Relaxed structures from a DFT study of these cases:
- (2,4-dimethylpentadienyl)(ethylcyclopentadienyl)ruthenium adsorbed on a full inhibitor layer of (dimethylamino)trimethylsilane (bound by SiMe3(NMe2) + H* → SiC3H9* + C2H7N; 2.8 per nm²) on amorphous SiO2 with 4.1 OH per nm²
- the reaction O-H* + Ru(EtCp)(dmpd) → O-Ru(EtCp)* + Hdmpd (Ru(EtCp)(dmpd) = (2,4-dimethylpentadienyl)(ethylcyclopentadienyl)ruthenium) at a full inhibitor layer of (dimethylamino)trimethylsilane (bound by SiMe3(NMe2) + H* → SiC3H9* + C2H7N; 2.8 per nm²) on amorphous SiO2 with 4.1 OH per nm²
- the reaction O-[C3H9Si]* + Ru(EtCp)(dmpd) → O-Ru(EtCp)* + [C3H9Si]dmpd (Ru(EtCp)(dmpd) = (2,4-dimethylpentadienyl)(ethylcyclopentadienyl)ruthenium) at a full inhibitor layer of (dimethylamino)trimethylsilane (bound by SiMe3(NMe2) + H* → SiC3H9* + C2H7N; 2.8 per nm²) on amorphous SiO2 with 4.1 OH per nm²
- (2,4-dimethylpentadienyl)(ethylcyclopentadienyl)ruthenium adsorbed on a full inhibitor layer of (dimethylamino)trimethylsilane (bound by SiMe3(NMe2) + H* → SiC3H9* + C2H7N; 2.8 per nm²), less one molecule per cell, on amorphous SiO2 with 4.1 OH per nm²
- the reaction O-H* + Ru(EtCp)(dmpd) → O-Ru(EtCp)* + Hdmpd (Ru(EtCp)(dmpd) = (2,4-dimethylpentadienyl)(ethylcyclopentadienyl)ruthenium) at a full inhibitor layer of (dimethylamino)trimethylsilane (bound by SiMe3(NMe2) + H* → SiC3H9* + C2H7N; 2.8 per nm²), less one molecule per cell, on amorphous SiO2 with 4.1 OH per nm²
- the reaction O-[C3H9Si]* + Ru(EtCp)(dmpd) → O-Ru(EtCp)* + [C3H9Si]dmpd (Ru(EtCp)(dmpd) = (2,4-dimethylpentadienyl)(ethylcyclopentadienyl)ruthenium) at a full inhibitor layer of (dimethylamino)trimethylsilane (bound by SiMe3(NMe2) + H* → SiC3H9* + C2H7N; 2.8 per nm²), less one molecule per cell, on amorphous SiO2 with 4.1 OH per nm²

They can include metastable forms and reference structures, such as a clean host or a free molecule. Learned potentials proposed many of the starting structures, and made any amorphous part.

A slab (C23H56O60RuSi32), relaxed in r2SCAN+rVV10 with the first 34 atoms held:
172
Lattice="12.0481 0 0 -0.1842 12.0409 0 0 0 30" pbc="T T F"
H 6.495 8.504 6
H 1.397 2.37 6.221
H 5.891 4.253 6.189
H 11.44 11.547 6.236
O 0.269 11.591 6.618
O 0.771 2.226 6.933
O 8.161 3.645 7.092
H 10.633 4.226 7.212
Si 6.606 3.958 7.436
Si 6.571 8.685 7.449
Si 0.771 0.764 7.654
O 7.192 10.182 7.744
H 2.94 4.14 7.884
Si 9.444 3.98 8.027
O 5.941 2.668 8.148
O 7.549 7.546 8.092
O 5.076 8.57 8.086
O 2.237 0.405 8.21
O 6.488 5.182 8.481
O 9.145 0.083 8.704
O 11.695 0.874 8.784
O 9.067 5.368 8.81
O 3.884 10.753 8.875
O 9.703 2.679 8.951
Si 7.654 6.183 8.968
Si 7.948 10.878 9.001
Si 3.326 0.06 9.346
Si 10.2 1.178 9.301
Si 4.285 9.267 9.312
O 8.806 9.659 9.647
O 2.968 8.441 9.835
O 6.863 11.426 10.101
O 5.329 9.28 10.562
O 2.308 11.819 10.685
Si 3.007 4.289 9.327
O 3.052 5.884 9.475
O 4.484 1.15 9.662
Si 5.366 2.508 9.666
O 4.36 3.718 9.999
O 1.762 3.604 10.111
O 7.252 6.482 10.493
Si 2.855 7.024 10.566
O 6.54 2.637 10.794
O 10.333 1.089 10.907
O 1.391 6.819 11.225
Si 9.169 9.463 11.222
O 10.634 10.02 11.508
O 11.721 3.242 11.595
Si 1.284 3.323 11.638
O 4.107 7.059 11.613
O 8.989 7.939 11.718
Si 7.091 11.466 11.725
O 9.057 3.142 11.822
Si 7.646 7.06 11.933
Si 4.965 8.415 11.929
O 7.933 0.845 12.034
Si 10.461 2.304 11.988
Si 7.612 2.421 11.994
Si 1.94 0.32 12.09
O 8.127 10.312 12.11
O 1.979 1.947 12.175
O 0.24 11.887 12.242
O 6.392 7.929 12.54
O 1.711 4.606 12.565
Si 1.153 6.131 12.674
Si 11.412 10.649 12.774
O 5.888 11.3 12.814
O 7.955 5.833 12.927
O 4.012 9.3 12.897
O 11.671 6.149 13.213
O 0.341 9.422 13.201
O 2.61 11.614 13.242
O 10.744 1.778 13.479
O 7.088 2.743 13.501
O 1.912 7.174 13.683
Si 3.274 10.316 13.932
O 10.458 11.235 13.944
Si 1.123 8.491 14.263
Si 8.511 5.686 14.436
Si 5.837 11.32 14.459
Si 10.358 0.682 14.642
Si 11.218 6.558 14.743
O 9.63 6.85 14.669
O 8.731 0.896 14.772
Si 7.418 1.815 14.814
H 0.585 2.967 14.789
O 9.265 4.291 14.786
H 2.266 2.479 14.905
H 5.277 7.604 14.868
O 2.249 9.471 14.875
O 4.356 10.906 14.947
O 6.187 0.789 14.993
H 5.334 4.204 14.989
H 1.836 4.175 15.132
H 6.503 6.314 15.232
O -0.007 7.873 15.244
O 6.808 10.263 15.193
C 1.517 3.153 15.329
H 8.75 3.776 15.438
O 7.284 5.812 15.479
H 11.114 4.614 15.727
H 4.15 3.164 15.769
O 11.614 5.434 15.822
C 5.151 7.942 15.902
O 11.097 0.911 16.023
C 4.892 3.942 15.951
H 4.135 8.333 15.973
H 0.086 11.021 15.995
O 7.47 2.783 16.117
H 10.873 9.704 16.094
H 4.36 4.815 16.33
H 8.336 7.721 16.327
H 1.427 0.479 16.412
Si 6.389 9.237 16.449
H 5.204 7.079 16.573
C 11.532 10.379 16.619
C 8 8.503 16.999
H 8.769 9.275 16.997
H 7.988 11.566 16.986
Si 1.273 2.82 17.147
H 10.841 3.065 17.109
Si 6.209 3.306 17.106
C 1.661 0.964 17.358
H 5.164 1.076 17.42
H 2.754 0.895 17.493
H 4.599 10.566 17.53
H 8.987 1.983 17.657
C 11.642 3.351 17.792
H 2.388 4.909 17.827
H 7.358 5.394 17.828
H 11.639 4.43 17.942
C -0.11 10.027 17.913
C 5.539 10.12 17.859
C 8.536 11.822 17.878
H 7.924 8.07 18
H 10.664 8.3 18.015
Ru 10.711 11.856 17.977
C 5.624 1.82 18.073
H 3.48 3.565 18.162
C 2.439 3.878 18.191
C 9.12 1.103 18.263
C 6.915 4.528 18.318
H 0.319 7.981 18.267
H 6.138 10.891 18.341
C 1.005 0.316 18.54
C 11.565 8.691 18.487
H 6.463 1.344 18.587
H 5.295 9.368 18.617
H 11.433 2.876 18.747
H 4.894 2.102 18.835
C 0.506 10.991 18.768
H 7.677 4.046 18.937
C 8.998 10.947 18.909
H 6.124 4.875 18.989
H 8.85 9.881 18.965
H 2.123 3.89 19.237
C 9.786 1.05 19.503
H 11.427 8.721 19.569
C 1.32 1.055 19.827
H 0.922 2.068 19.83
H 0.519 10.681 19.811
H 2.408 1.147 19.936
C 9.675 11.721 19.909
H 10.197 1.887 20.046
H 0.935 0.54 20.707
H 10.523 10.197 21.13
C 10.142 11.216 21.235
H 10.969 11.831 21.598
H 8.173 10.609 21.927
C 9.003 11.235 22.258
H 8.805 0.207 22.393
H 9.344 10.867 23.226

A slab (C13H36O60RuSi31), relaxed in r2SCAN+rVV10 with the first 34 atoms held:
141
Lattice="12.0481 0 0 -0.1842 12.0409 0 0 0 30" pbc="T T F"
H 6.495 8.504 6
H 1.397 2.37 6.221
H 5.891 4.253 6.189
H 11.44 11.547 6.235
O 0.269 11.591 6.618
O 0.771 2.226 6.933
O 8.161 3.645 7.092
H 10.633 4.226 7.212
Si 6.606 3.958 7.436
Si 6.571 8.685 7.449
Si 0.771 0.764 7.654
O 7.192 10.182 7.744
H 2.94 4.14 7.884
Si 9.444 3.98 8.027
O 5.941 2.668 8.148
O 7.549 7.546 8.092
O 5.076 8.57 8.086
O 2.237 0.405 8.21
O 6.488 5.182 8.481
O 9.145 0.083 8.704
O 11.695 0.874 8.784
O 9.067 5.368 8.81
O 3.884 10.753 8.875
O 9.703 2.679 8.951
Si 7.654 6.183 8.968
Si 7.948 10.878 9.001
Si 3.326 0.06 9.346
Si 10.2 1.178 9.301
Si 4.285 9.267 9.312
O 8.806 9.659 9.647
O 2.968 8.441 9.835
O 6.863 11.426 10.101
O 5.329 9.28 10.562
O 2.308 11.819 10.685
Si 3.019 4.303 9.329
O 3.048 5.899 9.459
O 4.471 1.159 9.657
Si 5.358 2.51 9.66
O 4.38 3.74 9.991
O 1.801 3.619 10.151
O 7.284 6.453 10.512
Si 2.859 7.022 10.573
O 6.526 2.605 10.789
O 10.329 1.089 10.903
Si 9.215 9.475 11.209
O 1.409 6.778 11.258
O 11.73 3.272 11.536
O 10.692 10.012 11.501
O 4.134 7.045 11.592
O 9.03 3.185 11.7
Si 1.297 3.329 11.667
O 9.014 7.955 11.694
Si 7.117 11.468 11.72
Si 10.439 2.377 11.893
Si 7.676 7.075 11.937
Si 4.974 8.409 11.925
Si 7.609 2.447 11.978
Si 1.983 0.299 12.127
O 7.91 0.863 12.115
O 8.198 10.353 12.09
O 1.963 1.935 12.203
O 0.295 11.844 12.358
O 6.414 7.955 12.529
O 1.692 4.588 12.643
Si 1.167 6.137 12.735
Si 11.373 10.65 12.825
O 5.909 11.202 12.77
O 4.006 9.259 12.899
O 8.009 5.942 13.028
O 2.725 11.617 13.244
O 11.705 6.152 13.326
O 10.636 1.889 13.401
O 0.185 9.413 13.419
O 7.145 2.867 13.475
O 1.928 7.228 13.687
O 10.281 11.329 13.833
Si 3.342 10.296 13.959
H 4.267 3.498 14.444
Si 1.126 8.493 14.368
Si 5.935 11.297 14.413
Si 10.298 0.773 14.519
H 5.185 5.003 14.584
Si 8.354 6.142 14.608
O 9.704 7.031 14.744
O 6.205 0.814 14.803
Si 7.311 1.974 14.834
H 6.618 7.517 14.784
Si 11.241 6.545 14.862
O 2.272 9.503 14.89
O 4.499 10.793 14.953
O 8.783 1.283 15.076
C 4.569 4.289 15.136
O 7.076 10.427 15.133
O 7.094 6.871 15.318
O 8.716 4.769 15.37
O 0.12 7.774 15.416
H 3.66 4.808 15.453
H 8.021 4.186 15.736
O 11.181 0.885 15.83
H 10.713 4.667 15.885
O 11.442 5.305 15.876
O 6.938 2.95 16.073
H 9.342 8.816 16.347
Si 5.462 3.59 16.608
H 4.234 1.435 16.716
H 9.77 10.491 16.699
Si 7.326 10.173 16.781
C 9.098 9.673 16.976
H 6.269 7.92 17.111
Ru 10.067 1.865 17.173
H 5.084 9.235 17.17
H 7.802 0.54 17.442
C 4.444 2.256 17.405
H 6.593 5.637 17.415
C 6.1 8.94 17.446
H 6.11 0.02 17.553
H 3.485 2.685 17.712
C 6.96 11.748 17.707
H -0.114 11.587 17.816
C 5.939 4.882 17.854
H 11.817 3.924 17.98
H 9.181 4.495 17.99
H 9.313 9.405 18.014
H 5.052 5.398 18.228
H 4.923 1.848 18.296
H 1.2 1.707 18.372
C 11.036 3.279 18.357
C 9.63 3.586 18.361
H 6.156 8.95 18.538
H 6.45 4.436 18.711
H 7.087 11.561 18.778
C 0.236 11.794 18.828
C 11.224 1.959 18.894
C 8.938 2.472 18.904
H 1.223 11.346 18.949
H 7.868 2.372 19.003
C 0.484 1.258 19.066
C 9.904 1.461 19.212
H 11.611 11.303 19.534
H 9.679 0.474 19.591
H 0.861 1.463 20.076

A molecule (C10H20Si), relaxed in r2SCAN+rVV10:
31
C10H20Si
Si 0.236 1.772 0.015
C 0.486 2.979 1.427
H 0.05 3.952 1.187
H 0.021 2.631 2.351
H 1.548 3.133 1.63
C 1.078 2.45 -1.514
H 2.153 2.562 -1.352
H 0.679 3.431 -1.78
H 0.942 1.792 -2.375
C -1.594 1.548 -0.293
H -2.053 2.498 -0.578
H -2.105 1.187 0.602
H -1.791 0.827 -1.089
C 1.05 0.104 0.447
C 0.117 -0.892 1.043
C -0.202 -0.676 2.492
C -0.435 -1.932 0.386
C -0.247 -2.368 -0.995
C -0.335 -3.859 -1.186
C -0.04 -1.563 -2.048
H 1.852 0.327 1.162
H 1.514 -0.289 -0.462
H -0.682 0.296 2.646
H 0.713 -0.663 3.093
H -0.866 -1.446 2.883
H -1.06 -2.597 0.98
H -0.212 -4.139 -2.232
H -1.303 -4.231 -0.84
H 0.428 -4.372 -0.594
H -0.035 -0.487 -1.962
H 0.095 -1.975 -3.04
